Relaxed surfaces of Ru3Nb5O16 (P-421m)

Miller indices refer to the conventional cell with roughly a = 4.8 Å, c = 23.5 Å. A slab's termination, or an adsorbate's site, needn't be the most stable one. Unless it was free, the lattice is the bulk crystal's, which may come from another functional.

A (110) slab (30 Nb, 96 O and 18 Ru atoms, net moment 6 μB), relaxed in r2SCAN:
144
Lattice="6.8077 0 0 0 23.4993 0 0 0 24.4764" pbc="T T F"
O 1.702 0.73 7.418
O 1.702 6.6 7.447
O 1.702 15.447 7.381
O 1.702 9.578 7.457
O 1.702 18.397 7.492
O 1.702 21.279 7.492
O 1.702 3.662 7.645
O 1.702 12.47 7.622
O 3.768 13.876 8.61
O 6.444 13.876 8.61
Nb 1.702 19.839 8.584
Nb 1.702 2.037 8.689
O 3.788 2.264 8.685
O 6.423 2.264 8.685
O 3.799 5.068 8.688
O 6.413 5.068 8.688
Nb 1.702 5.261 8.684
Nb 1.702 10.92 8.657
O 3.851 11.021 8.679
O 6.36 11.021 8.679
Nb 1.702 14.158 8.658
O 3.673 16.971 8.74
O 6.538 16.971 8.74
O 3.86 19.838 8.676
O 6.352 19.838 8.676
Ru 5.106 0.633 8.815
Ru 5.106 6.699 8.813
O 3.652 8.13 8.786
O 6.56 8.13 8.786
Ru 5.106 15.517 8.786
Ru 1.702 16.879 8.849
O 3.66 22.705 8.763
O 6.552 22.705 8.763
Ru 1.702 8.052 8.872
Ru 1.702 22.794 8.868
Nb 5.106 9.348 8.976
Nb 5.106 12.566 9.039
Nb 5.106 18.233 9.003
Nb 5.106 21.46 9.002
Nb 5.106 3.658 9.092
O 1.702 0.821 10.246
O 1.702 6.516 10.234
O 1.702 9.647 10.245
O 1.702 15.285 10.213
O 1.702 18.422 10.23
O 1.702 21.246 10.246
O 1.702 3.672 10.268
O 1.702 12.461 10.273
O 5.106 0.767 10.748
O 5.106 6.577 10.75
O 5.106 15.434 10.73
O 5.106 9.479 10.827
O 5.106 3.669 10.944
O 5.106 12.554 10.885
O 5.106 18.323 10.851
O 5.106 21.358 10.853
Ru 1.702 0.736 12.238
Nb 5.106 1.959 12.238
O 0.269 2.249 12.238
O 3.135 2.249 12.238
Nb 1.702 3.671 12.238
O 0.263 5.085 12.238
O 3.14 5.085 12.238
Nb 5.106 5.384 12.238
Ru 1.702 6.59 12.238
Ru 5.106 7.969 12.238
O 0.285 8.067 12.238
O 3.119 8.067 12.238
Nb 1.702 9.324 12.238
O 0.278 10.985 12.238
O 3.126 10.985 12.238
Nb 5.106 10.957 12.238
Nb 1.702 12.611 12.238
O 0.212 13.87 12.238
O 3.192 13.87 12.238
Nb 5.106 14.282 12.238
Ru 1.702 15.311 12.238
Ru 5.106 16.811 12.238
O 0.33 16.879 12.238
O 3.074 16.879 12.238
Nb 1.702 18.192 12.238
O 0.286 19.829 12.238
O 3.118 19.829 12.238
Nb 5.106 19.845 12.238
Nb 1.702 21.503 12.238
O 0.282 22.781 12.238
O 3.122 22.781 12.238
Ru 5.106 22.884 12.238
O 5.106 3.669 13.533
O 5.106 9.479 13.649
O 5.106 12.554 13.592
O 5.106 18.323 13.626
O 5.106 21.358 13.624
O 5.106 0.767 13.729
O 5.106 6.577 13.727
O 5.106 15.434 13.747
O 1.702 0.821 14.23
O 1.702 3.672 14.209
O 1.702 6.516 14.242
O 1.702 9.647 14.231
O 1.702 12.461 14.204
O 1.702 18.422 14.246
O 1.702 21.246 14.231
O 1.702 15.285 14.263
Nb 5.106 3.658 15.384
Nb 5.106 12.566 15.438
Nb 5.106 9.348 15.5
Nb 5.106 18.233 15.473
Nb 5.106 21.46 15.475
Ru 1.702 8.052 15.604
Ru 1.702 16.879 15.628
Ru 1.702 22.794 15.609
Ru 5.106 0.633 15.661
Ru 5.106 6.699 15.663
O 3.652 8.13 15.69
O 6.56 8.13 15.69
Ru 5.106 15.517 15.69
O 3.673 16.971 15.737
O 6.538 16.971 15.737
O 3.66 22.705 15.713
O 6.552 22.705 15.713
Nb 1.702 2.037 15.788
O 3.788 2.264 15.791
O 6.423 2.264 15.791
O 3.799 5.068 15.789
O 6.413 5.068 15.789
Nb 1.702 5.261 15.793
Nb 1.702 10.92 15.819
O 3.851 11.021 15.797
O 6.36 11.021 15.797
Nb 1.702 14.158 15.819
O 3.86 19.838 15.801
O 6.352 19.838 15.801
O 3.768 13.876 15.866
O 6.444 13.876 15.866
Nb 1.702 19.839 15.892
O 1.702 3.662 16.831
O 1.702 12.47 16.855
O 1.702 6.6 17.03
O 1.702 9.578 17.02
O 1.702 18.397 16.985
O 1.702 21.279 16.984
O 1.702 0.73 17.059
O 1.702 15.447 17.095

A (100) slab (30 Nb, 96 O and 18 Ru atoms, net moment 5.7 μB), relaxed in r2SCAN:
144
Lattice="4.8137 0 0 0 23.4993 0 0 0 28.857" pbc="T T F"
O 3.25 8.128 7.327
O 3.218 13.878 7.328
O 3.181 16.973 7.314
O 3.146 22.704 7.322
O 3.065 2.255 7.372
O 3.092 5.084 7.381
O 2.911 11.006 7.41
O 2.841 19.834 7.419
Nb 2.636 12.591 8.439
Ru 2.318 15.456 8.386
Ru 2.368 0.709 8.471
Nb 2.676 3.665 8.475
Ru 2.414 6.628 8.469
Nb 2.602 9.392 8.463
Nb 2.555 18.231 8.467
Nb 2.557 21.418 8.475
O 1.322 8.149 9.214
O 1.288 13.797 9.191
O 1.267 16.992 9.205
O 1.279 22.701 9.213
O 1.312 2.29 9.279
O 1.327 5.069 9.269
O 1.312 10.993 9.341
O 1.261 19.851 9.352
O 3.7 15.4 9.735
O 3.714 0.789 9.806
O 3.743 6.551 9.819
O 3.914 3.669 9.917
O 3.824 9.581 9.882
O 3.871 12.473 9.873
O 3.786 18.414 9.889
O 3.801 21.288 9.881
Nb 0.05 14.237 10.696
Nb 0.101 2.01 10.801
Nb 0.129 5.31 10.812
Ru 0.029 7.988 10.752
Ru 4.801 16.84 10.754
Ru 0.004 22.857 10.762
Nb 0.197 10.998 10.882
Nb 0.15 19.84 10.915
O 1.013 3.67 11.729
O 1.024 12.496 11.716
O 1.109 15.394 11.717
O 1.113 0.746 11.776
O 1.128 6.576 11.776
O 1.06 9.554 11.759
O 1.018 18.381 11.764
O 1.028 21.298 11.768
O 3.448 2.239 12.25
O 3.534 8.081 12.227
O 3.516 13.887 12.168
O 3.471 16.911 12.249
O 3.508 22.74 12.237
O 3.459 5.102 12.262
O 3.401 11.034 12.29
O 3.382 19.841 12.295
Ru 2.456 0.659 13.229
Nb 2.539 3.677 13.212
Ru 2.471 6.677 13.248
Nb 2.5 9.307 13.21
Ru 2.46 15.387 13.194
Nb 2.594 12.619 13.265
Nb 2.513 18.193 13.258
Nb 2.517 21.487 13.264
O 1.456 2.248 14.16
O 1.471 5.081 14.174
O 1.423 8.149 14.233
O 1.482 11.021 14.153
O 1.42 13.86 14.191
O 1.459 16.916 14.177
O 1.481 19.831 14.165
O 1.417 22.728 14.223
O 3.824 0.771 14.634
O 3.83 15.351 14.624
O 3.888 3.668 14.692
O 3.866 6.583 14.68
O 3.827 9.64 14.666
O 3.889 12.479 14.704
O 3.878 18.418 14.683
O 3.863 21.251 14.697
Nb 0.11 2.013 15.593
Nb 0.106 5.306 15.599
Nb 0.187 10.881 15.592
Nb 0.093 14.192 15.647
Ru 0.064 16.822 15.609
Nb 0.132 19.822 15.645
Ru 0.049 22.841 15.628
Ru 0.053 8.113 15.663
O 1.102 0.759 16.62
O 0.975 3.658 16.562
O 1.064 6.589 16.608
O 0.994 12.466 16.567
O 1.127 15.418 16.63
O 1.052 18.398 16.595
O 1.041 21.261 16.607
O 1.109 9.612 16.689
O 3.435 2.202 17.089
O 3.425 5.119 17.093
O 3.516 8.105 17.14
O 3.431 11.003 17.141
O 3.467 13.945 17.098
O 3.535 16.924 17.081
O 3.42 19.83 17.128
O 3.52 22.753 17.081
Nb 2.557 3.659 17.942
Nb 2.604 12.501 17.975
Nb 2.536 18.189 18.045
Ru 2.411 0.643 18.095
Ru 2.394 6.66 18.103
Ru 2.436 15.511 18.105
Nb 2.508 21.489 18.056
Nb 2.457 9.262 18.161
O 1.507 19.831 18.94
O 1.394 2.211 18.976
O 1.379 5.086 18.968
O 1.464 11.026 18.984
O 1.417 13.918 18.975
O 1.336 16.949 19.038
O 1.293 8.099 19.122
O 1.307 22.71 19.051
O 3.668 3.648 19.505
O 3.718 12.506 19.516
O 3.685 0.798 19.644
O 3.729 15.351 19.643
O 3.734 18.43 19.588
O 3.719 21.21 19.578
O 3.674 6.508 19.652
O 3.695 9.702 19.666
Nb 0.15 2.082 20.382
Nb 0.148 5.269 20.39
Nb 0.229 10.908 20.418
Nb 0.195 14.108 20.394
Ru 0.007 16.872 20.388
Nb 0.269 19.834 20.382
Ru 4.775 22.791 20.386
Ru 4.725 8.043 20.471
O 0.434 3.665 21.438
O 0.505 12.493 21.447
O 0.739 0.795 21.535
O 0.774 6.527 21.543
O 0.811 9.621 21.529
O 0.843 15.371 21.53
O 0.685 18.416 21.476
O 0.658 21.244 21.485

A (101) slab (30 Nb, 96 O and 18 Ru atoms, net moment 5.9 μB), relaxed in r2SCAN:
144
Lattice="4.8137 0 0 0 23.9873 0 0 0 30.6219" pbc="T T F"
O 4.444 5.761 7.29
O 4.062 9.095 7.891
O 2.763 22.072 8.204
O 4.405 11.914 8.545
O 1.283 3.039 8.569
Nb 0.125 4.541 8.555
Ru 0.156 7.334 8.66
O 3.497 1.334 8.841
O 3.975 14.776 9.087
Nb 4.624 10.146 9.24
O 1.191 5.786 9.412
O 1.09 19.386 9.436
Nb 2.239 20.885 9.464
Ru 2.317 23.766 9.574
O 3.476 4.179 9.683
O 3.674 17.714 9.746
O 1.124 8.807 9.786
Nb 4.652 13.312 9.888
Nb 2.494 2.337 9.992
O 3.573 7.153 10.008
O 1.212 22.219 10.259
Ru 4.805 16.128 10.428
O 1.116 11.532 10.482
O 3.733 20.538 10.558
O 3.373 9.996 10.66
O 1.316 1.035 10.813
Ru 2.503 5.56 10.857
O 1.073 14.402 10.882
Nb 4.698 18.697 10.89
O 3.641 23.518 10.974
Nb 2.421 8.12 11.181
O 3.417 12.833 11.235
O 1.435 3.881 11.384
O 3.845 2.311 11.61
O 1.056 17.367 11.676
Ru 4.721 21.927 11.716
O 3.488 15.853 11.809
O 1.377 6.799 12.024
Nb 2.256 11.261 11.962
Nb 4.713 0.538 12.215
O 3.855 5.201 12.245
O 0.995 20.246 12.217
Ru 2.398 14.223 12.424
O 1.451 9.615 12.513
O 3.349 18.632 12.489
O 3.768 8.176 12.676
Nb 0.121 3.681 12.783
O 0.983 23.1 12.939
O 1.387 12.494 13.113
Nb 2.425 16.846 13.063
O 3.405 21.52 13.066
O 3.881 10.939 13.335
O 0.92 1.939 13.44
Ru 0.008 6.519 13.43
Nb 2.302 20.049 13.646
O 3.344 0.439 13.673
O 1.353 15.407 13.73
O 3.727 13.857 13.834
Nb 4.691 9.202 14.005
O 0.991 4.819 14.056
O 3.355 3.237 14.242
O 1.413 18.259 14.286
Ru 2.344 22.706 14.294
O 3.804 16.742 14.538
Nb 4.764 12.461 14.567
O 1.04 7.804 14.712
O 3.439 6.251 14.811
Nb 2.408 1.669 14.915
O 1.311 21.09 14.944
Ru 4.802 15.016 15.13
O 3.778 19.558 15.079
O 0.981 10.596 15.185
O 3.388 9.044 15.437
O 1.371 0.082 15.543
Ru 2.395 4.624 15.492
Nb 0.002 17.972 15.707
O 3.718 22.538 15.678
O 1.033 13.39 15.811
O 3.447 11.836 15.91
O 1.397 2.898 16.084
Nb 2.358 7.18 16.055
O 3.819 1.381 16.336
Ru 4.751 20.921 16.328
O 0.948 16.403 16.38
Nb 2.284 10.438 16.617
O 3.398 14.821 16.566
O 1.32 5.784 16.788
O 3.76 4.234 16.892
O 0.938 19.201 16.949
Nb 4.708 23.578 16.976
Ru 2.415 13.121 17.192
O 3.327 17.701 17.182
O 1.474 8.702 17.287
O 3.794 7.146 17.509
Nb 0.018 2.795 17.559
O 0.999 22.107 17.556
O 3.39 20.527 17.683
Nb 2.528 15.959 17.839
O 1.361 11.465 17.946
O 0.942 1.008 18.133
O 3.858 10.025 18.109
Ru 4.805 5.417 18.198
O 1.448 14.439 18.377
Nb 2.306 19.102 18.407
O 3.402 23.381 18.404
O 3.784 12.842 18.598
Nb 4.663 8.379 18.66
O 1.081 3.787 18.813
O 3.463 2.273 18.946
Ru 2.314 21.7 18.906
O 1.438 17.33 19.012
O 3.842 15.759 19.237
O 1.01 6.807 19.387
Nb 0.014 11.52 19.44
O 1.234 20.109 19.648
Nb 2.291 0.943 19.732
O 3.48 5.238 19.74
Ru 0.096 14.08 19.765
O 3.723 18.605 19.809
O 0.967 9.644 19.962
O 3.522 8.109 20.139
O 1.326 23.089 20.064
Ru 2.398 3.512 20.193
O 3.619 21.409 20.363
O 1.166 12.487 20.614
Nb 0.087 17.303 20.63
Nb 2.245 6.328 20.734
O 3.531 10.833 20.836
O 1.267 1.926 20.876
O 1.069 15.461 20.939
Ru 4.724 19.862 21.048
O 3.497 0.254 21.186
O 3.598 13.854 21.21
Nb 4.646 22.743 21.157
Nb 2.217 9.494 21.382
O 1.568 4.864 21.535
O 1.09 18.307 21.781
Ru 2.563 12.306 21.962
O 1.998 7.727 22.077
Nb 2.532 15.099 22.066
O 3.69 16.601 22.053
O 0.356 21.555 22.418
O 1.655 10.545 22.731
O 2.037 13.88 23.332

A (103) slab (30 Nb, 96 O and 18 Ru atoms, net moment 5.9 μB), relaxed in r2SCAN:
144
Lattice="4.8137 0 0 0 27.582 0 0 0 27.0526" pbc="T T F"
O 4.246 11.999 7.148
O 1.369 9.021 7.495
O 1.378 13.999 7.557
O 2.764 16.88 7.751
O 2.89 27.009 7.843
Nb 0.158 10.541 7.9
O 0.96 19.088 7.918
O 3.693 22.523 7.905
Ru 4.774 20.796 8.088
O 1.196 24.186 8.095
O 3.865 4.857 8.345
O 1.135 1.496 8.438
Ru 0.174 3.013 8.602
Nb 2.195 15.27 8.552
Nb 2.34 25.551 8.712
O 3.587 9.719 8.844
O 1.328 6.497 8.872
Nb 2.221 8.077 8.984
Ru 0.157 13.095 8.957
Nb 2.162 18.324 9.03
O 1.288 11.46 9.054
O 3.425 19.843 9.102
O 3.903 14.798 9.181
Nb 0.021 23.042 9.236
O 1.126 16.565 9.508
O 1.188 21.49 9.467
O 3.844 24.859 9.641
Ru 2.326 0.689 9.665
O 3.476 2.389 9.664
Nb 4.659 5.459 9.834
O 1.254 26.522 9.879
O 3.793 7.324 10.016
O 1.061 3.963 10.185
O 3.661 12.416 10.319
O 1.348 8.924 10.371
Ru 2.533 10.721 10.39
O 1.269 14.137 10.406
O 3.636 17.323 10.503
O 1.32 18.891 10.706
Ru 2.414 20.611 10.691
O 3.547 22.426 10.786
Nb 4.691 15.815 10.877
O 1.136 24.009 11.027
O 3.719 27.377 10.958
Nb 2.451 2.91 11.19
O 3.375 4.865 11.288
Nb 4.758 25.826 11.32
O 1.388 1.373 11.351
O 3.76 9.829 11.585
O 0.99 6.413 11.674
Nb 4.766 8.244 11.831
Nb 2.507 12.977 11.811
O 1.395 11.447 11.919
O 3.418 14.848 11.974
O 3.765 19.906 11.956
Ru 4.795 18.128 12.073
Nb 2.413 23.11 12.209
O 1.05 16.377 12.283
O 1.4 21.453 12.335
O 3.465 24.81 12.375
Ru 0.015 0.547 12.536
O 3.861 2.42 12.551
O 1.076 26.39 12.709
Nb 2.271 5.636 12.843
O 1.518 3.865 12.905
O 3.441 7.265 12.886
Ru 0.045 10.562 13.095
O 1.072 8.798 13.231
O 3.853 12.411 13.17
O 1.459 13.905 13.4
O 3.446 17.298 13.377
Nb 4.797 20.527 13.419
Nb 2.39 15.735 13.633
O 1.039 18.963 13.676
O 3.866 22.357 13.653
O 3.479 27.464 13.822
O 1.446 23.851 13.883
Ru 2.452 25.699 13.957
O 3.925 4.815 14.148
O 1.034 1.414 14.167
Nb 4.678 3.044 14.21
O 3.483 9.871 14.344
O 1.454 6.26 14.501
Ru 2.422 8.132 14.517
O 1.058 11.451 14.678
O 3.807 14.809 14.718
Nb 0.006 13.151 14.843
O 3.457 19.884 14.769
Ru 2.388 18.134 14.98
O 1.358 16.355 15.096
O 1.011 21.414 15.079
O 3.802 24.815 15.133
Nb 2.359 0.435 15.221
Nb 0.1 23.284 15.242
O 3.396 2.266 15.378
O 1.353 26.432 15.468
O 3.795 7.307 15.701
Nb 2.351 10.436 15.733
O 0.968 3.814 15.764
Nb 0.044 5.769 15.862
O 3.543 12.252 16.026
O 1.312 8.885 16.095
Nb 2.284 20.447 16.176
O 1.141 13.836 16.267
O 3.726 17.37 16.346
Ru 0.007 15.65 16.362
O 1.229 18.939 16.55
O 3.676 22.125 16.647
O 1.254 23.845 16.733
Ru 0.126 25.54 16.663
O 3.755 27.337 16.682
O 3.468 4.716 16.868
O 1.386 1.356 17.037
Nb 2.252 3.22 17.219
O 3.661 9.739 17.173
O 1.069 6.29 17.389
Ru 4.733 7.991 17.388
O 1.437 11.402 17.412
O 3.533 19.696 17.545
O 3.594 14.771 17.586
Nb 2.427 13.219 17.816
O 1.496 21.463 17.871
O 1.018 16.418 17.951
Nb 4.569 17.938 18.023
O 3.695 24.802 17.999
Nb 4.628 0.602 18.069
Ru 2.564 23.166 18.096
O 3.734 2.183 18.18
O 1.18 26.543 18.209
Nb 4.746 10.711 18.34
Ru 2.581 5.667 18.451
Nb 4.602 20.992 18.5
O 3.542 7.184 18.615
O 1.458 3.822 18.708
O 3.603 12.076 18.957
Ru 2.367 15.465 18.965
O 1.286 13.739 19.147
O 3.367 17.173 19.135
O 0.483 9.253 19.21
Nb 2.565 25.72 19.152
O 0.357 19.381 19.301
O 3.785 22.263 19.496
O 3.775 27.241 19.557
O 1.839 24.263 19.904
